Relaxed crystal structures

MgZrSnO4 (I4/mmm), relaxed in r2SCAN+rVV10:
{"group": "I4/mmm", "cell": {"a": 5.212, "c": 14.498}, "sites": [["Mg", "4e", 0, 0, 0.1374], ["Zr", "4c", 0, 0.5, 0], ["Sn", "4e", 0, 0, 0.3403], ["O", "16m", 0.2486, 0.2486, 0.413]]}

MgZrSnO4 (P21/c), relaxed in r2SCAN+rVV10:
{"group": "P2_1/c", "cell": {"a": 13.094, "b": 5.86, "c": 5.247, "beta": 105.54}, "sites": [["Mg", "4e", 0.0013, 0.1251, 0.2701], ["Zr", "4e", 0.2024, 0.0656, 0.057], ["Sn", "4e", 0.3942, 0.5641, 0.1824], ["O", "4e", 0.0997, 0.1404, 0.6737], ["O", "4e", 0.0872, 0.6221, 0.6244], ["O", "4e", 0.2851, 0.1478, 0.4397], ["O", "4e", 0.3114, 0.6507, 0.4621]]}

MgZrSnO4 (Pnma), relaxed in r2SCAN+rVV10:
{"group": "Pnma", "cell": {"a": 9.842, "b": 3.193, "c": 11.484}, "sites": [["Sn", "4c", 0.7962, 0.25, 0.6255], ["Mg", "4c", 0.4196, 0.25, 0.1166], ["Zr", "4c", 0.4301, 0.25, 0.6152], ["O", "4c", 0.208, 0.25, 0.1223], ["O", "4c", 0.1105, 0.25, 0.4738], ["O", "4c", 0.5011, 0.25, 0.787], ["O", "4c", 0.4377, 0.25, 0.4275]]}

MgZrSnO4 (P21/c), relaxed in r2SCAN+rVV10:
{"group": "P2_1/c", "cell": {"a": 24.78, "b": 5.749, "c": 5.267, "beta": 90.1}, "sites": [["Mg", "4e", 0.0496, 0.1205, 0.5982], ["Mg", "4e", 0.0487, 0.6302, 0.5777], ["Zr", "4e", 0.1527, 0.0654, 0.2588], ["Zr", "4e", 0.2511, 0.5655, 0.2576], ["Sn", "4e", 0.3503, 0.0581, 0.2537], ["Sn", "4e", 0.4551, 0.5045, 0.2494], ["O", "4e", -0.0002, 0.1245, 0.2475], ["O", "4e", 0.1006, 0.1417, 0.9462], ["O", "4e", 0.0932, 0.6208, 0.9044], ["O", "4e", 0.1968, 0.149, 0.5825], ["O", "4e", 0.2055, 0.651, 0.5759], ["O", "4e", 0.2955, 0.6522, 0.9352], ["O", "4e", 0.3077, 0.1532, 0.9217], ["O", "4e", 0.4989, 0.2508, 0]]}

MgZrSnO4 (P-1), relaxed in r2SCAN+rVV10:
{"group": "P-1", "cell": {"a": 5.374, "b": 5.369, "c": 25.698, "alpha": 87.81, "beta": 94.26, "gamma": 120.03}, "sites": [["Mg", "2i", 0.3301, 0.6601, 0], ["Mg", "2i", 0.036, 0.6643, 0.0949], ["Mg", "2i", 0.3714, 0.3349, 0.0951], ["Zr", "2i", 0.7222, -0.0005, 0.0946], ["Zr", "2i", 0.1198, 0.334, 0.3678], ["Zr", "2i", 0.4524, 0.0008, 0.3657], ["Sn", "2i", 0.3927, -0.0016, 0.1918], ["Sn", "2i", 0.7557, 0.668, 0.2799], ["Sn", "2i", 0.8167, 0.6668, 0.4534], ["O", "2i", 0.3916, -0.0002, 0.048], ["O", "2i", 0.021, 0.3575, 0.0511], ["O", "2i", 0.6633, 0.6418, 0.0511], ["O", "2i", 0.0782, -0.0007, 0.1353], ["O", "2i", 0.3893, 0.6967, 0.1393], ["O", "2i", 0.6923, 0.301, 0.1394], ["O", "2i", 0.4295, 0.6654, 0.3234], ["O", "2i", 0.7733, 0.3285, 0.3233], ["O", "2i", 0.11, 0.0089, 0.3235], ["O", "2i", 0.1435, 0.6692, 0.4102], ["O", "2i", 0.7991, 0.0072, 0.4102], ["O", "2i", 0.4614, 0.3251, 0.4101]]}

MgZrSnO4 (P21/c), relaxed in r2SCAN+rVV10:
{"group": "P2_1/c", "cell": {"a": 25.416, "b": 5.494, "c": 5.196, "beta": 88.91}, "sites": [["Mg", "4e", 0.0501, 0.123, 0.5945], ["Mg", "4e", 0.047, 0.6269, 0.5734], ["Zr", "4e", 0.1527, 0.0357, 0.2562], ["Zr", "4e", 0.2414, 0.5406, 0.2549], ["Sn", "4e", 0.3439, 0.0382, 0.2647], ["Sn", "4e", 0.4545, 0.4986, 0.2545], ["O", "4e", 0.0004, 0.1248, 0.2472], ["O", "4e", 0.103, 0.1402, 0.9355], ["O", "4e", 0.0894, 0.6236, 0.8929], ["O", "4e", 0.2043, 0.2349, 0.499], ["O", "4e", 0.1889, 0.7572, 0.5091], ["O", "4e", 0.2796, 0.6378, 0.6115], ["O", "4e", 0.3095, 0.1321, 0.6276], ["O", "4e", 0.501, 0.2495, -0.0002]]}

MgZrSnO4 (Pc), relaxed in r2SCAN+rVV10:
{"group": "Pc", "cell": {"a": 25.002, "b": 5.849, "c": 5.248, "beta": 89.94}, "sites": [["Mg", "2a", 0.0487, 0.8708, 0.598], ["Mg", "2a", 0.0484, 0.3814, 0.577], ["Mg", "2a", 0.9512, 0.6292, 0.405], ["Mg", "2a", 0.9516, 0.1186, 0.426], ["Zr", "2a", 0.1508, 0.819, 0.258], ["Zr", "2a", 0.8492, 0.681, 0.7449], ["Zr", "2a", 0.4519, 0.3196, 0.2511], ["Zr", "2a", 0.5499, 0.8196, 0.2506], ["Sn", "2a", 0.2476, 0.3159, 0.2558], ["Sn", "2a", 0.7524, 0.1836, 0.7475], ["Sn", "2a", 0.3542, 0.8146, 0.2502], ["Sn", "2a", 0.6476, 0.3151, 0.249], ["O", "2a", -0.0004, 0.8744, 0.2494], ["O", "2a", 0.0004, 0.6256, 0.7536], ["O", "2a", 0.0991, 0.8925, 0.9452], ["O", "2a", 0.9009, 0.6074, 0.0578], ["O", "2a", 0.0923, 0.3688, 0.9038], ["O", "2a", 0.9077, 0.1313, 0.0992], ["O", "2a", 0.1928, 0.897, 0.5861], ["O", "2a", 0.807, 0.6029, 0.417], ["O", "2a", 0.2055, 0.3998, 0.5907], ["O", "2a", 0.7946, 0.1, 0.4135], ["O", "2a", 0.396, 0.8973, 0.9121], ["O", "2a", 0.4082, 0.3993, 0.9261], ["O", "2a", 0.4966, 0.3956, 0.5757], ["O", "2a", 0.5051, 0.8956, 0.5756], ["O", "2a", 0.5936, 0.8992, 0.9252], ["O", "2a", 0.6056, 0.3973, 0.9121]]}

MgZrSnO4 (Pc), relaxed in r2SCAN+rVV10:
{"group": "Pc", "cell": {"a": 24.734, "b": 5.858, "c": 5.249, "beta": 89.52}, "sites": [["Mg", "2a", 0.0485, 0.8697, 0.592], ["Mg", "2a", 0.0502, 0.3817, 0.5758], ["Mg", "2a", 0.9519, 0.6303, 0.4081], ["Mg", "2a", 0.9503, 0.1183, 0.4243], ["Zr", "2a", 0.3506, 0.8202, 0.2549], ["Zr", "2a", 0.4495, 0.3199, 0.2509], ["Zr", "2a", 0.5486, 0.8199, 0.247], ["Zr", "2a", 0.6475, 0.3202, 0.2432], ["Sn", "2a", 0.1517, 0.8303, 0.2613], ["Sn", "2a", 0.8488, 0.67, 0.7386], ["Sn", "2a", 0.252, 0.3177, 0.2598], ["Sn", "2a", 0.7462, 0.8172, 0.2398], ["O", "2a", -0.0001, 0.8753, 0.2464], ["O", "2a", 0.0006, 0.6247, 0.7537], ["O", "2a", 0.1006, 0.895, 0.9383], ["O", "2a", 0.8998, 0.6048, 0.0621], ["O", "2a", 0.0928, 0.3685, 0.9029], ["O", "2a", 0.9077, 0.1315, 0.0971], ["O", "2a", 0.2949, 0.3968, 0.9217], ["O", "2a", 0.3061, 0.8987, 0.9319], ["O", "2a", 0.3954, 0.8939, 0.5801], ["O", "2a", 0.4045, 0.3947, 0.5785], ["O", "2a", 0.4944, 0.3937, 0.9218], ["O", "2a", 0.5037, 0.8937, 0.9214], ["O", "2a", 0.5936, 0.8948, 0.571], ["O", "2a", 0.6027, 0.3939, 0.5719], ["O", "2a", 0.692, 0.3986, 0.9166], ["O", "2a", 0.7034, 0.8966, 0.9045]]}

MgZrSnO4 (Pnma), relaxed in r2SCAN+rVV10:
{"group": "Pnam", "cell": {"a": 10.243, "b": 10.732, "c": 3.178}, "sites": [["Zr", "4c", 0.0891, 0.6171, 0.25], ["Mg", "4c", 0.1495, 0.2452, 0.25], ["Sn", "4c", 0.1183, 0.9318, 0.25], ["O", "4c", 0.9779, 0.7866, 0.25], ["O", "4c", 0.2283, 0.7766, 0.25], ["O", "4c", 0.2764, 0.0755, 0.25], ["O", "4c", 0.0458, 0.4128, 0.25]]}

MgZrSnO4 (C2/m), relaxed in r2SCAN+rVV10:
{"group": "C2/m", "cell": {"a": 124.346, "b": 4.003, "c": 3.998, "beta": 91.74}, "sites": [["Mg", "2a", 0, 0, 0], ["Mg", "2d", 0, 0.5, 0.5], ["O", "2c", 0, 0, 0.5], ["O", "2b", 0, 0.5, 0], ["Mg", "4i", 0.017, 0, 0.5161], ["Mg", "4i", 0.5179, 0, 0.0169], ["O", "4i", 0.0173, 0, 0.0164], ["O", "4i", 0.5177, 0, 0.5167], ["Mg", "4i", 0.0371, 0, 0.0351], ["Mg", "4i", 0.5346, 0, 0.5328], ["O", "4i", 0.0379, 0, 0.5359], ["O", "4i", 0.5343, 0, 0.0324], ["Zr", "4i", 0.0569, 0, 0.5538], ["O", "4i", 0.0533, 0, 0.0504], ["O", "4i", 0.5606, 0, 0.5574], ["Zr", "4i", 0.578, 0, 0.5738], ["O", "4i", 0.0739, 0, 0.57], ["O", "4i", 0.5822, 0, 0.0778], ["Zr", "4i", 0.5995, 0, 0.0942], ["O", "4i", 0.5953, 0, 0.5902], ["O", "4i", 0.1037, 0, 0.0973], ["Zr", "4i", 0.121, 0, 0.1158], ["O", "4i", 0.6168, 0, 0.1132], ["O", "4i", 0.1253, 0, 0.6203], ["Zr", "4i", 0.1427, 0, 0.634], ["O", "4i", 0.1382, 0, 0.1352], ["O", "4i", 0.6473, 0, 0.7024], ["O", "4i", 0.1593, 0, 0.5117], ["Sn", "4i", 0.6642, 0, 0.6688], ["Sn", "4i", 0.1862, 0, 0.1867], ["O", "4i", 0.1948, 0, 0.6984], ["O", "4i", 0.6949, 0, 0.1976], ["Sn", "4i", 0.7035, 0, 0.7055], ["Sn", "4i", 0.223, 0, 0.2245], ["O", "4i", 0.2316, 0, 0.7326], ["O", "4i", 0.7316, 0, 0.2326], ["Sn", "4i", 0.7402, 0, 0.7408]]}

ZrSnO3 (Pca21), relaxed in r2SCAN+rVV10:
{"group": "Pca2_1", "cell": {"a": 5.702, "b": 10.074, "c": 5.261}, "sites": [["Zr", "4a", 0.0629, 0.1228, 0], ["Sn", "4a", 0.0579, 0.6318, 0.0023], ["O", "4a", 0.152, 0.0096, 0.6821], ["O", "4a", 0.1522, 0.2318, 0.3221], ["O", "4a", 0.1519, 0.7362, 0.3347]]}

ZrSnO3 (P21/c), relaxed in r2SCAN+rVV10:
{"group": "P2_1/c", "cell": {"a": 10.67, "b": 5.306, "c": 5.1, "beta": 89.48}, "sites": [["Zr", "4e", 0.1079, 0.5355, 0.7535], ["Sn", "4e", 0.3561, 0.0294, 0.7651], ["O", "4e", 0.0232, 0.2375, 0.9986], ["O", "4e", 0.1934, 0.6291, 0.1231], ["O", "4e", 0.2783, 0.1235, 0.136]]}

MgZrSnO4 (P21/c), relaxed in r2SCAN+rVV10:
{"group": "P2_1/c", "cell": {"a": 25.828, "b": 5.654, "c": 5.176, "beta": 89.99}, "sites": [["Mg", "4e", 0.0485, 0.1198, 0.5956], ["Mg", "4e", 0.0463, 0.6293, 0.577], ["Zr", "4e", 0.1476, 0.0574, 0.2448], ["Zr", "4e", 0.4576, 0.956, 0.7453], ["Sn", "4e", 0.2439, 0.5513, 0.2444], ["Sn", "4e", 0.3579, 0.0456, 0.2294], ["O", "4e", 0.0003, 0.1245, 0.2488], ["O", "4e", 0.0968, 0.14, 0.937], ["O", "4e", 0.0905, 0.6258, 0.9026], ["O", "4e", 0.1883, 0.1521, 0.5712], ["O", "4e", 0.2034, 0.6559, 0.5764], ["O", "4e", 0.3897, 0.3777, 0.3577], ["O", "4e", 0.4218, 0.8667, 0.377], ["O", "4e", 0.4902, 0.2675, 0.4989]]}

MgZrSnO4 (P21/c), relaxed in r2SCAN+rVV10:
{"group": "P2_1/c", "cell": {"a": 13.941, "b": 10.26, "c": 5.279, "beta": 93.98}, "sites": [["Mg", "4e", 0.1026, 0.1349, 0.4906], ["Mg", "4e", 0.2046, 0.0985, 0.9757], ["Zr", "4e", 0.0541, 0.6413, 0.4694], ["Zr", "4e", 0.2447, 0.6399, 0.0829], ["Sn", "4e", 0.3505, 0.1516, 0.5169], ["Sn", "4e", 0.4038, 0.5927, 0.6015], ["O", "4e", 0.0311, 0.2251, 0.7699], ["O", "4e", 0.0743, 0.0366, 0.1609], ["O", "4e", 0.1351, 0.5254, 0.2076], ["O", "4e", 0.1539, 0.7232, 0.7702], ["O", "4e", 0.2238, 0.2233, 0.6374], ["O", "4e", 0.283, 0.503, 0.7867], ["O", "4e", 0.3276, 0.0104, 0.7952], ["O", "4e", 0.335, 0.7376, 0.3696]]}
